Relaxed surfaces of InZn9C10N20 (P1)

Miller indices refer to the conventional cell with roughly a = 10.4 Å, b = 10.4 Å, c = 10.2 Å, alpha = 92.7°, beta = 92.7°, gamma = 74.2°. A slab's termination, or an adsorbate's site, needn't be the most stable one. Unless it was free, the lattice is the bulk crystal's, which may come from another functional.

A (1-10) slab (40 C, 4 In, 80 N and 36 Zn atoms), relaxed in r2SCAN with the first 73 atoms held:
160
Lattice="10.252 0 0 0.8002 16.6834 0 0 0 25.7668" pbc="T T F"
C 1.129 6.397 10.749
C 7.024 3.137 10.766
C 5.343 9.686 10.759
C 3.56 16.335 10.763
Zn 3.71 5.303 10.903
C 9.606 12.914 10.861
Zn 7.874 8.682 10.995
Zn 6.002 15.251 10.981
N 3.851 0.065 11.14
N 8.093 3.601 11.115
N 2.261 6.717 11.092
N 6.434 10.1 11.132
Zn 1.889 11.844 11.141
C 8.586 15.901 11.086
N 3.138 3.447 11.254
N 10.719 13.241 11.25
N 5.534 13.372 11.331
Zn 8.767 5.388 11.445
N 7.349 6.825 11.362
Zn 0.945 15.2 11.356
Zn 4.457 1.951 11.454
Zn 2.812 8.571 11.512
N 1.331 9.965 11.472
Zn 6.98 11.97 11.522
In 9.55 1.76 11.622
C 6.24 6.425 11.683
C 4.436 13.005 11.734
C 2.058 3.338 11.843
C 10.46 9.631 11.821
N 7.654 15.9 11.883
N 5.16 5.988 12.052
N 9.35 9.278 12.209
N 3.37 12.614 12.177
N 0.988 3.228 12.404
N 1.272 15.402 13.363
N 4.833 1.977 13.463
N 9.076 5.304 13.486
N 3.228 8.602 13.494
N 7.356 12.04 13.518
C 9.861 6.181 13.789
C 1.969 16.324 13.772
C 5.509 2.912 13.862
C 3.779 9.611 13.912
C 8 13.018 13.88
Zn 7.676 15.812 13.913
Zn 5.102 5.593 14.031
N 0.346 7.137 14.026
N 1.836 0.593 14.161
Zn 0.903 2.4 14.233
N 6.155 3.891 14.224
Zn 3.323 12.389 14.19
N 8.628 14.022 14.193
N 4.324 10.636 14.299
N 5.705 15.678 14.306
N 7.17 8.974 14.352
Zn 3.798 0.681 14.549
N 3.184 5.499 14.457
Zn 2.25 7.252 14.544
In 9.312 8.832 14.459
N 1.369 12.382 14.537
N 9.197 2.342 14.607
Zn 8.083 4.042 14.644
Zn 6.279 10.796 14.609
Zn 10.578 14.118 14.568
C 6.549 7.976 14.722
C 5.087 14.687 14.677
C 8.516 1.353 14.859
C 2.58 4.538 14.914
C 0.758 11.373 14.876
N 7.8 0.405 15.149
N 5.931 7.015 15.134
N 4.442 13.739 15.103
N 10.407 10.404 15.305
N 2.929 0.087 7.38
N 7.162 3.445 7.438
N 1.123 6.802 7.367
N 5.416 10.12 7.392
N 9.706 13.392 7.4
C 10.348 14.381 7.515
C 1.732 7.786 7.638
N 0.764 15.456 7.593
C 3.463 1.113 7.661
C 7.735 4.457 7.691
C 6.024 11.104 7.663
N 4.046 2.197 7.917
N 8.354 5.529 7.917
N 2.377 8.841 7.887
N 6.662 12.165 7.91
N 6.882 0.412 8.071
N 5.373 7.132 8.178
Zn 7.308 7.079 8.244
Zn 5.952 2.271 8.335
Zn 2.987 3.72 8.327
N 1.054 3.813 8.321
Zn 10.265 5.581 8.335
Zn 4.286 8.873 8.302
Zn 1.323 10.359 8.31
N 9.641 10.447 8.278
Zn 5.53 13.64 8.259
N 3.594 13.691 8.262
Zn 2.634 15.484 8.254
In 8.974 0.23 8.439
Zn 8.562 12.203 8.382
C 4.717 6.149 8.508
C 7.027 16.135 8.483
C 0.398 2.829 8.649
C 8.965 9.48 8.608
C 2.944 12.733 8.671
N 4.037 5.226 8.917
N 8.257 8.574 9.013
N 6.367 15.233 8.952
N 9.986 1.909 9.085
N 2.278 11.823 9.13
N 2.512 15.875 10.323
N 9.548 15.863 10.331
N 6.012 2.558 10.372
N 10.278 6.038 10.369
N 4.28 9.232 10.358
N 8.52 12.557 10.421
N 1.949 3.614 15.399
N 3.872 1.04 16.532
N 2.115 7.655 16.533
N 9.149 7.88 16.456
N 10.604 14.601 16.519
N 8.095 4.423 16.627
N 6.338 11.125 16.585
C 4.914 1.522 16.948
C 1.451 14.937 16.927
C 3.127 8.175 16.976
C 9.179 4.746 17.081
Zn 0.437 6.951 17.111
C 7.343 11.643 17.068
Zn 7.463 0.471 17.235
Zn 5.611 7.128 17.247
C 8.136 7.945 17.187
Zn 4.076 13.843 17.151
N 6.003 1.955 17.306
Zn 6.399 3.852 17.344
N 4.197 8.645 17.34
Zn 4.61 10.558 17.278
N 2.585 15.26 17.263
Zn 2.237 0.448 17.373
Zn 1.529 3.687 17.439
Zn 9.028 13.893 17.39
N 10.293 5.078 17.472
N 3.44 12.025 17.546
N 8.388 12.084 17.512
N 5.197 5.284 17.715
N 7.789 15.334 17.709
N 1.033 1.841 17.819
N 7.176 8.043 17.895
C 6.601 14.982 17.914
C 10.073 1.536 17.975
C 4.038 4.905 18.04
C 2.25 12.029 17.967
N 5.482 14.646 18.149
N 8.929 1.271 18.156
N 1.121 12.107 18.348
N 2.96 4.537 18.381
In 9.949 10.368 18.373

A (1-10) slab (40 C, 4 In, 80 N and 36 Zn atoms), relaxed in r2SCAN with the first 76 atoms held:
160
Lattice="10.252 0 0 0.8002 16.6834 0 0 0 25.6074" pbc="T T F"
N 3.228 8.602 10.352
N 7.356 12.04 10.376
C 9.861 6.181 10.647
C 1.969 16.324 10.631
C 5.509 2.912 10.721
C 8 13.018 10.738
C 3.779 9.611 10.771
Zn 7.676 15.812 10.771
Zn 5.102 5.593 10.889
N 0.346 7.137 10.884
N 1.836 0.593 11.019
Zn 3.323 12.389 11.049
Zn 0.903 2.4 11.091
N 6.155 3.891 11.083
N 8.628 14.022 11.051
N 7.17 8.974 11.21
N 4.324 10.636 11.157
N 5.705 15.678 11.164
N 3.184 5.499 11.315
In 9.312 8.832 11.317
Zn 3.798 0.681 11.407
Zn 2.25 7.252 11.402
N 1.369 12.382 11.396
Zn 10.578 14.118 11.426
N 9.197 2.342 11.465
Zn 8.083 4.042 11.502
Zn 6.279 10.796 11.467
C 5.087 14.687 11.535
C 6.549 7.976 11.58
C 8.516 1.353 11.717
C 0.758 11.373 11.734
C 2.58 4.538 11.772
N 7.8 0.405 12.007
N 5.931 7.015 11.992
N 4.442 13.739 11.961
N 1.961 3.6 12.245
N 10.407 10.404 12.163
N 3.874 1.063 13.404
N 2.104 7.706 13.383
N 9.128 7.745 13.363
N 6.393 11.091 13.436
N 10.665 14.576 13.411
N 8.1 4.419 13.486
C 4.936 1.518 13.81
C 3.154 8.168 13.814
C 7.418 11.653 13.817
C 1.523 14.914 13.8
C 9.199 4.747 13.911
Zn 7.468 0.515 14.045
Zn 5.595 7.084 14.032
Zn 4.103 13.819 13.954
C 8.18 7.734 14.137
N 2.655 15.233 14.143
N 6.027 1.933 14.183
Zn 1.482 3.677 14.192
N 4.245 8.581 14.191
N 8.487 12.117 14.166
N 10.312 5.074 14.301
N 3.532 11.963 14.305
N 5.127 5.205 14.382
Zn 0.538 7.033 14.407
N 7.743 15.342 14.413
N 0.924 1.798 14.523
Zn 4.85 10.467 14.505
Zn 9.16 13.904 14.496
Zn 2.405 0.404 14.563
Zn 6.573 3.803 14.573
In 9.944 10.276 14.673
C 6.633 14.942 14.734
C 4.029 4.837 14.785
C 10.053 1.464 14.872
N 7.247 7.733 14.934
C 2.452 11.855 14.894
N 5.553 14.504 15.103
N 2.963 4.447 15.228
N 8.943 1.111 15.26
In 9.954 2.244 6.886
N 6.008 2.774 7.347
N 8.47 12.814 7.346
N 2.557 15.983 7.273
N 10.221 6.313 7.443
N 4.181 9.636 7.377
C 7.091 3.212 7.607
C 9.589 13.114 7.615
C 3.608 16.446 7.574
C 1.105 6.584 7.652
C 5.297 9.934 7.662
N 8.257 3.613 7.805
N 2.313 6.893 7.845
N 9.039 0.042 7.875
N 3.951 0.209 7.852
N 6.48 10.268 7.933
N 10.777 13.448 7.861
Zn 3.527 5.44 8.102
Zn 0.987 15.346 8.133
Zn 4.473 2.061 8.174
N 3.133 3.577 8.193
Zn 8.737 5.396 8.207
N 5.538 13.596 8.244
Zn 6.012 15.504 8.167
N 7.338 6.963 8.258
Zn 2.78 8.721 8.289
Zn 7.703 8.863 8.296
Zn 1.763 12.08 8.259
Zn 6.974 12.129 8.292
C 8.763 16.43 8.331
N 1.294 10.179 8.379
C 6.23 6.541 8.569
C 4.448 13.173 8.609
C 2.045 3.286 8.724
C 10.442 9.808 8.743
N 5.167 6.076 8.944
N 7.679 16.127 8.854
N 3.408 12.702 9.043
N 0.982 2.962 9.199
N 9.363 9.407 9.167
N 4.817 1.988 10.349
N 1.279 15.39 10.255
N 9.062 5.317 10.373
N 1.396 11.735 15.486
N 0.897 7.181 16.392
N 5.229 10.43 16.514
N 2.677 0.389 16.593
N 6.963 3.735 16.589
N 9.461 13.835 16.58
C 1.601 8.085 16.816
C 7.634 4.698 16.934
C 5.925 11.34 16.914
C 3.325 1.328 17.023
Zn 7.29 7.542 16.951
C 10.17 14.701 17.024
Zn 10.227 5.661 17.104
Zn 4.227 8.903 17.126
Zn 5.514 14.046 17.1
Zn 2.995 4.157 17.246
N 8.292 5.696 17.191
N 2.284 9.034 17.182
N 6.593 12.32 17.245
Zn 8.525 12.262 17.256
Zn 2.587 15.5 17.271
In 8.954 0.822 17.401
N 3.945 2.322 17.39
Zn 5.866 2.379 17.376
N 5.36 7.395 17.424
Zn 1.337 10.892 17.362
N 10.875 15.647 17.423
N 3.63 13.98 17.641
N 1.05 4.153 17.662
C 4.773 6.336 17.759
N 9.65 10.822 17.799
N 6.918 0.827 17.876
C 8.994 9.744 17.892
C 0.434 3.14 18.024
N 8.366 8.74 17.992
C 7.108 16.396 17.967
N 4.218 5.339 18.114
C 3.051 12.939 18.057
N 6.528 15.376 18.088
N 10.098 2.174 18.444
N 2.512 11.96 18.471

A (111) slab (40 C, 4 In, 80 N and 36 Zn atoms), relaxed in r2SCAN with the first 79 atoms held:
160
Lattice="12.3901 0 0 5.9711 13.5278 0 0 0 25.7365" pbc="T T F"
N 7.969 7.045 10.425
N 7.984 12.522 10.411
N 1.957 4.355 10.474
N 14.196 9.787 10.543
N 8.336 1.762 10.722
C 2.372 3.249 10.805
C 8.324 11.415 10.807
C 8.383 5.991 10.887
C 14.584 8.681 10.907
Zn 10.71 10.005 10.949
Zn 16.934 12.812 10.91
C 8.599 0.596 11.014
Zn 4.818 1.79 11.002
Zn 4.628 7.3 10.959
N 2.807 2.139 11.091
Zn 10.811 4.628 11.055
N 15.009 7.579 11.217
N 8.713 10.311 11.172
N 14.897 12.971 11.214
N 12.03 0.901 11.284
N 8.83 4.942 11.333
N 5.824 3.455 11.415
N 11.952 6.21 11.416
N 5.681 8.918 11.395
N 11.78 11.605 11.381
Zn 1.637 0.583 11.546
Zn 7.657 8.678 11.512
Zn 13.96 5.948 11.623
C 5.284 10.064 11.593
Zn 13.774 11.391 11.622
C 11.633 1.977 11.712
C 5.381 4.559 11.708
C 11.535 7.32 11.721
Zn 7.817 3.323 11.816
C 11.347 12.665 11.81
N 17.314 11.186 11.895
N 4.994 5.667 12.063
N 11.152 8.429 12.076
N 4.979 0.209 12.247
N 11.283 3.059 12.165
N 7.966 8.261 13.489
N 1.718 0.335 13.554
N 14.251 5.784 13.627
N 13.86 11.222 13.645
N 7.955 2.98 13.77
C 7.623 7.151 13.9
C 13.907 4.681 14.035
C 13.636 10.072 14.009
C 7.378 12.755 13.98
Zn 5.196 5.81 14.071
Zn 11.331 8.692 14.076
Zn 5.128 0.469 14.221
C 7.524 1.905 14.165
Zn 11.513 3.332 14.167
N 16.039 13.413 14.157
N 7.238 6.066 14.285
N 13.371 8.92 14.322
In 16.861 11.191 14.253
N 13.508 3.581 14.393
N 6.976 11.676 14.381
N 7.077 0.831 14.532
N 10.347 4.876 14.548
N 10.102 10.201 14.544
N 4.073 2.093 14.551
N 4.278 7.496 14.599
C 10.627 0.805 14.717
Zn 2.066 1.884 14.745
Zn 14.642 7.426 14.728
Zn 14.235 12.806 14.799
C 4.506 3.18 14.891
Zn 8.38 4.555 14.869
C 10.704 6.003 14.861
In 7.865 9.859 14.923
C 10.48 11.299 14.942
N 11.015 7.128 15.223
C 5.076 8.244 15.155
N 11.213 1.732 15.283
N 4.899 4.278 15.269
N 10.821 12.395 15.363
In 4.829 3.315 6.543
N 8.061 0.154 7.357
N 7.95 5.704 7.353
N 8.062 11.121 7.416
N 1.978 2.955 7.48
N 14.118 8.321 7.519
C 7.512 4.615 7.579
C 1.514 1.879 7.692
N 6.976 3.494 7.715
C 13.694 7.231 7.737
C 7.625 10.049 7.697
C 13.651 12.583 7.661
N 1.038 0.731 7.88
N 13.247 6.071 7.924
N 13.239 11.439 7.921
N 4.001 5.05 7.979
N 7.153 8.916 7.958
Zn 11.544 0.693 8.158
Zn 11.387 5.958 8.233
N 10.214 7.475 8.244
Zn 11.327 11.354 8.162
N 10.277 12.976 8.202
N 10.207 2.097 8.259
Zn 5.28 8.803 8.273
N 16.409 10.262 8.264
Zn 8.234 12.79 8.346
Zn 2.089 4.639 8.409
Zn 8.142 7.291 8.374
C 4.441 6.065 8.467
Zn 14.389 9.943 8.476
In 7.838 1.838 8.565
C 10.573 3.203 8.639
C 10.589 8.584 8.584
C 16.74 11.403 8.56
C 4.969 0.352 8.717
N 17.006 12.533 8.924
N 4.874 7.085 9.009
N 10.896 9.693 8.991
N 10.884 4.301 9.071
N 5.624 1.234 9.246
N 5.855 9 15.723
N 1.975 1.596 16.738
N 14.373 7.055 16.692
N 8.207 4.341 16.85
N 14.31 12.412 16.763
C 14.684 5.949 17.1
N 8.337 9.831 17.067
C 14.714 11.314 17.11
C 2.36 0.55 17.23
C 8.538 3.225 17.225
Zn 10.977 1.814 17.31
Zn 4.699 4.537 17.321
Zn 10.935 7.28 17.302
N 2.666 4.837 17.45
C 8.561 8.67 17.389
N 15.141 10.199 17.39
Zn 10.765 12.661 17.434
N 8.93 2.107 17.523
Zn 1.496 3.312 17.486
Zn 13.875 8.738 17.482
Zn 4.794 9.799 17.463
Zn 7.777 0.559 17.553
Zn 7.641 6.014 17.63
N 8.868 7.513 17.618
N 8.762 13.021 17.676
N 12.006 8.834 17.8
Zn 7.652 11.469 17.838
N 5.914 0.659 17.877
N 12.031 3.355 17.887
N 5.77 6.063 17.917
C 5.422 1.806 18.043
C 11.592 4.525 18.029
N 5.768 11.414 17.974
C 11.535 9.968 18.077
C 17.638 12.563 18.057
N 11.19 0.115 18.172
N 4.948 2.878 18.24
N 11.2 5.633 18.211
C 5.263 7.167 18.243
N 11.092 11.031 18.378
N 4.781 8.21 18.568
